Relaxed structures: P4/mmm MnIr(101) on Im-3m W(110)

2 cells of MnIr(101) on 7 of W(110), with [1-1-1] along [1-13]; the film is strained by +3.4% and −3.1% in the plane and −0.2% along its normal. The learned potential PET-MAD placed the film on the substrate, for up to three pairs of terminations. DFT then relaxed up to 6 Å on each side of the interface, with the rest of the substrate held and the rest of the film rigid, and the same atoms of each slab alone.

The interface (24 Ir, 24 Mn and 42 W atoms), relaxed in r2SCAN+rVV10:
90
Lattice="0.9119 5.1584 0 -9.1188 2.5792 0 0 0 38.4" pbc="T T F"
W -4.559 1.292 7.069
W -1.823 1.292 7.069
W -8.206 3.872 7.069
W -5.47 3.872 7.069
W -2.735 3.872 7.069
W 0.001 3.872 7.069
W -6.382 6.451 7.069
W -9.118 2.58 9.22
W -6.382 2.58 9.22
W -3.646 2.58 9.22
W -0.911 2.58 9.22
W -7.294 5.16 9.22
W -4.558 5.16 9.22
W -1.822 5.16 9.22
W -4.559 1.29 11.448
W -1.824 1.29 11.448
W -8.207 3.869 11.448
W -5.471 3.869 11.448
W -2.736 3.869 11.448
W 0 3.869 11.448
W -6.383 6.448 11.448
W -0.002 0 13.675
W -6.38 2.577 13.678
W -3.65 2.58 13.689
W -0.915 2.583 13.674
W -7.292 5.16 13.677
W -4.56 5.155 13.677
W -1.825 5.162 13.678
W -1.824 1.297 15.916
W -8.204 3.878 15.879
W -5.474 3.86 15.922
W -2.737 3.871 15.91
W 0 3.882 15.906
W -6.385 6.439 15.912
W -3.647 6.44 15.916
W -6.349 2.535 18.147
W -0.936 2.63 18.146
W -9.043 2.66 18.101
W -4.595 5.086 18.14
W -1.798 5.2 18.145
W -3.638 2.571 18.17
W -7.371 5.125 18.154
Ir 0.207 4.568 20.343
Ir -2.549 1.468 20.377
Ir -4.781 3.474 20.377
Mn -0.04 2.017 20.536
Mn -7.303 2.895 20.54
Mn -2.27 4.024 20.466
Ir -6.607 5.479 20.474
Mn -4.132 6.089 20.487
Mn -1.208 0.853 22.626
Ir -5.83 2.213 22.623
Mn -3.337 2.841 22.615
Ir -0.826 3.443 22.637
Ir -2.81 5.424 22.616
Mn -7.45 6.766 22.631
Ir -7.821 4.199 22.694
Mn -5.305 4.778 22.68
Mn -4.42 1.623 24.804
Ir -1.913 2.256 24.814
Ir -8.961 2.934 24.832
Mn -6.448 3.559 24.829
Ir -3.942 4.204 24.825
Mn -1.435 4.833 24.814
Mn -8.533 5.52 24.83
Ir -6.017 6.147 24.817
Ir -3.035 1.033 26.982
Mn -0.528 1.678 26.982
Mn -7.595 2.323 26.982
Ir -5.087 2.968 26.982
Mn -2.579 3.612 26.982
Ir -0.072 4.257 26.982
Ir -7.139 4.902 26.982
Mn -4.631 5.547 26.982
Mn -1.61 0.501 29.152
Ir -6.169 1.791 29.152
Mn -3.661 2.436 29.152
Ir -1.154 3.08 29.152
Ir -8.221 3.725 29.152
Mn -5.713 4.37 29.152
Ir -3.205 5.015 29.152
Mn -7.765 6.304 29.152
Ir -2.236 1.903 31.322
Mn 0.272 2.548 31.322
Mn -6.795 3.193 31.322
Ir -4.287 3.838 31.322
Mn -1.78 4.483 31.322
Ir 0.728 5.127 31.322
Ir -6.339 5.772 31.322
Mn -3.831 6.417 31.322

The strained slab of P4/mmm MnIr(101) alone (24 Ir and 24 Mn atoms), relaxed in r2SCAN+rVV10:
48
Lattice="0.9119 5.1584 0 -9.1188 2.5792 0 0 0 24" pbc="T T F"
Mn 0.09 2.323 6.472
Mn -6.977 2.968 6.472
Mn -1.962 4.258 6.472
Mn -4.014 6.192 6.472
Ir -2.418 1.682 6.679
Ir -4.47 3.617 6.679
Ir 0.546 4.906 6.679
Ir -6.521 5.551 6.679
Ir -5.631 2.341 8.749
Ir -0.616 3.631 8.749
Ir -7.683 4.276 8.749
Ir -2.667 5.566 8.749
Mn -1.068 1.058 8.777
Mn -3.12 2.993 8.777
Mn -5.172 4.927 8.777
Mn -7.223 6.862 8.777
Mn -4.236 1.77 10.91
Ir -1.727 2.416 10.934
Ir -8.794 3.061 10.934
Mn -6.288 3.704 10.91
Ir -3.779 4.351 10.934
Mn -1.272 4.994 10.91
Mn -8.339 5.638 10.91
Ir -5.83 6.285 10.934
Ir -2.862 1.176 13.085
Mn -0.354 1.821 13.085
Mn -7.421 2.466 13.085
Ir -4.914 3.111 13.085
Mn -2.406 3.756 13.085
Ir 0.102 4.4 13.085
Ir -6.965 5.045 13.085
Mn -4.458 5.69 13.085
Mn -1.436 0.644 15.255
Ir -5.996 1.934 15.255
Mn -3.488 2.579 15.255
Ir -0.98 3.223 15.255
Ir -8.047 3.868 15.255
Mn -5.54 4.513 15.255
Ir -3.032 5.158 15.255
Mn -7.591 6.447 15.255
Ir -0.01 0.112 17.425
Mn -4.57 1.402 17.425
Ir -2.062 2.046 17.425
Mn 0.446 2.691 17.425
Mn -6.622 3.336 17.425
Ir -4.114 3.981 17.425
Mn -1.606 4.626 17.425
Ir -6.166 5.915 17.425
